Relaxed structures from a DFT study of the reaction GeH4(g) → GeH3* + H* (dissociative adsorption) at two top atoms that surface each other across a trough (bare Si and bare Si) on otherwise H-covered Si(110)

They can include metastable forms and reference structures, such as a clean host or a free molecule. Learned potentials proposed many of the starting structures, and made any amorphous part.

A slab (GeH26Si60), relaxed in r2SCAN+rVV10 with the first 24 atoms held:
87
Lattice="11.5311 0 0 0 10.8716 0 0 0 25" pbc="T T F"
H 0 0.499 6
H 3.844 0.499 6
H 7.687 0.499 6
H 1.922 3.578 6
H 5.766 3.578 6
H 9.609 3.578 6
H 0 5.934 6
H 3.844 5.934 6
H 7.687 5.934 6
H 1.922 9.014 6
H 5.766 9.014 6
H 9.609 9.014 6
Si 0 1.359 7.217
Si 3.844 1.359 7.217
Si 7.687 1.359 7.217
Si 1.922 2.718 7.217
Si 5.766 2.718 7.217
Si 9.609 2.718 7.217
Si 0 6.795 7.217
Si 3.844 6.795 7.217
Si 7.687 6.795 7.217
Si 1.922 8.154 7.217
Si 5.766 8.154 7.217
Si 9.609 8.154 7.217
Si 0 0 9.13
Si 3.843 0 9.131
Si 7.687 0 9.129
Si 1.922 4.076 9.13
Si 5.765 4.076 9.131
Si 9.61 4.078 9.13
Si 0.001 5.435 9.129
Si 3.843 5.433 9.128
Si 7.687 5.434 9.13
Si 1.922 9.514 9.13
Si 5.765 9.515 9.127
Si 9.609 9.514 9.13
Si 0.001 1.36 11.05
Si 7.687 1.361 11.047
Si 9.61 2.719 11.048
Si 0.001 6.794 11.047
Si 3.843 6.799 11.043
Si 7.688 6.794 11.048
Si 5.767 8.153 11.043
Si 9.61 8.152 11.047
Si 3.842 1.356 11.054
Si 1.923 2.719 11.05
Si 5.763 2.718 11.051
Si 1.92 8.155 11.05
Si 7.69 -0.001 12.963
Si 1.921 4.078 12.972
Si 5.766 4.076 12.973
Si 9.609 4.076 12.969
Si -0.001 5.437 12.967
Si 3.844 5.438 12.962
Si 7.687 5.436 12.97
Si 1.919 9.504 12.977
Si 5.767 9.514 12.958
Si 9.61 9.511 12.965
Si 0.001 10.87 12.969
Si 3.84 10.869 12.976
Si 0.001 1.366 14.879
Si 3.846 1.369 14.888
Si 7.691 1.362 14.875
Si 1.922 2.709 14.883
Si 5.773 2.705 14.883
Si 9.61 2.708 14.879
Si 3.85 6.845 14.855
Si 7.692 6.801 14.883
Si 11.521 6.791 14.887
Si 1.907 8.138 14.904
Si 9.611 8.149 14.878
Si 5.782 8.158 14.878
H 4.019 5.587 15.879
H 0.002 0.492 16.091
H 3.843 0.495 16.101
H 7.691 0.487 16.087
H 1.91 3.587 16.093
H 5.788 3.575 16.098
H 9.608 3.58 16.093
H 7.684 5.93 16.098
H 11.493 5.907 16.089
H 1.937 9.016 16.109
H 5.763 9.041 16.08
H 9.61 9.023 16.091
H 2.242 6.297 17.282
H 4.311 7.276 17.515
Ge 3.718 5.812 17.562

A slab (GeH26Si60), relaxed in r2SCAN+rVV10 with the first 24 atoms held:
87
Lattice="11.5311 0 0 0 10.8716 0 0 0 25" pbc="T T F"
H 0 0.499 6
H 3.844 0.499 6
H 7.687 0.499 6
H 1.922 3.578 6
H 5.766 3.578 6
H 9.609 3.578 6
H 0 5.934 6
H 3.844 5.934 6
H 7.687 5.934 6
H 1.922 9.014 6
H 5.766 9.014 6
H 9.609 9.014 6
Si 0 1.359 7.217
Si 3.844 1.359 7.217
Si 7.687 1.359 7.217
Si 1.922 2.718 7.217
Si 5.766 2.718 7.217
Si 9.609 2.718 7.217
Si 0 6.795 7.217
Si 3.844 6.795 7.217
Si 7.687 6.795 7.217
Si 1.922 8.154 7.217
Si 5.766 8.154 7.217
Si 9.609 8.154 7.217
Si 0.003 0 9.131
Si 1.924 4.079 9.129
Si 5.762 4.088 9.118
Si 9.612 4.077 9.131
Si 0.001 5.438 9.133
Si 3.84 5.444 9.136
Si 7.69 5.436 9.13
Si 1.92 9.51 9.133
Si 5.765 9.51 9.134
Si 9.612 9.515 9.129
Si 3.842 10.866 9.127
Si 7.686 10.868 9.128
Si 3.835 1.354 11.047
Si 7.691 1.358 11.048
Si 5.761 2.704 11.021
Si 9.617 2.711 11.047
Si 7.684 6.803 11.043
Si 9.61 8.155 11.046
Si 0.009 1.352 11.056
Si 1.922 2.725 11.052
Si 0.004 6.797 11.053
Si 3.839 6.786 11.068
Si 1.929 8.157 11.056
Si 5.755 8.154 11.055
Si 5.733 4.16 12.879
Si 3.842 10.837 12.948
Si 1.944 4.105 12.955
Si 9.615 4.083 12.955
Si 0.005 5.443 12.978
Si 7.702 5.447 12.964
Si 1.926 9.461 13.016
Si 5.758 9.471 13.007
Si 9.617 9.508 12.973
Si 0.017 10.849 12.968
Si 7.672 10.844 12.95
Si 3.822 5.528 13.058
Si 5.755 2.594 14.601
Si -0.001 1.353 14.87
Si 3.793 1.357 14.861
Si 7.718 1.358 14.866
Si 1.893 2.735 14.863
Si 9.624 2.722 14.869
Si 0.032 6.813 14.887
Si 7.668 6.825 14.867
Si 2.04 8.043 14.906
Si 5.663 8.057 14.892
Si 9.619 8.133 14.875
Si 3.862 6.559 15.18
H 5.764 3.831 15.817
H 0.002 0.506 16.102
H 3.916 0.537 16.105
H 7.598 0.532 16.105
H 1.889 3.571 16.1
H 9.601 3.573 16.099
H 7.721 5.914 16.058
H 11.508 5.912 16.081
H 1.954 8.968 16.085
H 5.76 8.973 16.077
H 9.603 9.019 16.081
Ge 5.398 3.873 17.396
H 3.909 3.64 17.488
H 5.894 5.233 17.831
H 6.225 2.722 17.961

A slab (GeH26Si60), relaxed in r2SCAN+rVV10 with the first 24 atoms held:
87
Lattice="11.5311 0 0 0 10.8716 0 0 0 25" pbc="T T F"
H 0 0.499 6
H 3.844 0.499 6
H 7.687 0.499 6
H 1.922 3.578 6
H 5.766 3.578 6
H 9.609 3.578 6
H 0 5.934 6
H 3.844 5.934 6
H 7.687 5.934 6
H 1.922 9.014 6
H 5.766 9.014 6
H 9.609 9.014 6
Si 0 1.359 7.217
Si 3.844 1.359 7.217
Si 7.687 1.359 7.217
Si 1.922 2.718 7.217
Si 5.766 2.718 7.217
Si 9.609 2.718 7.217
Si 0 6.795 7.217
Si 3.844 6.795 7.217
Si 7.687 6.795 7.217
Si 1.922 8.154 7.217
Si 5.766 8.154 7.217
Si 9.609 8.154 7.217
Si 0.002 0.001 9.131
Si 1.924 4.077 9.129
Si 5.762 4.087 9.123
Si 9.61 4.079 9.128
Si 0.003 5.435 9.13
Si 3.84 5.441 9.135
Si 7.689 5.436 9.131
Si 1.921 9.51 9.132
Si 5.764 9.51 9.134
Si 9.611 9.514 9.13
Si 3.843 10.868 9.127
Si 7.685 10.868 9.127
Si 3.836 1.36 11.045
Si 7.69 1.361 11.045
Si 5.761 2.712 11.036
Si 9.613 2.717 11.045
Si 7.685 6.8 11.046
Si 9.615 8.147 11.043
Si 0.004 1.36 11.052
Si 1.921 2.727 11.056
Si 0.007 6.79 11.052
Si 3.839 6.779 11.068
Si 5.753 8.148 11.051
Si 1.928 8.154 11.052
Si 5.736 4.158 12.912
Si 3.843 10.841 12.941
Si 7.681 10.825 12.929
Si 1.945 4.1 12.967
Si 9.615 4.083 12.959
Si 0.007 5.442 12.982
Si 7.702 5.45 12.972
Si 1.917 9.48 12.995
Si 5.756 9.472 12.995
Si 9.622 9.497 12.967
Si 0.01 10.861 12.964
Si 3.822 5.523 13.063
Si 5.777 2.567 14.616
Si 7.736 1.321 14.839
Si 3.806 1.344 14.864
Si 0.007 1.357 14.875
Si 1.912 2.729 14.876
Si 9.622 2.712 14.866
Si 0.024 6.821 14.886
Si 7.653 6.828 14.874
Si 2.007 8.087 14.89
Si 5.657 8.075 14.888
Si 9.608 8.133 14.88
Si 3.826 6.617 15.152
H 6.002 3.59 15.984
H 0.002 0.5 16.1
H 3.917 0.506 16.095
H 7.623 0.502 16.085
H 1.933 3.564 16.116
H 9.575 3.558 16.099
H 7.69 5.919 16.07
H 11.522 5.925 16.085
H 1.923 9.008 16.071
H 5.756 8.993 16.071
H 9.599 9.027 16.08
H 4.843 5.268 17.213
Ge 5.556 3.942 17.501
H 4.663 2.782 17.916
H 6.888 3.917 18.243
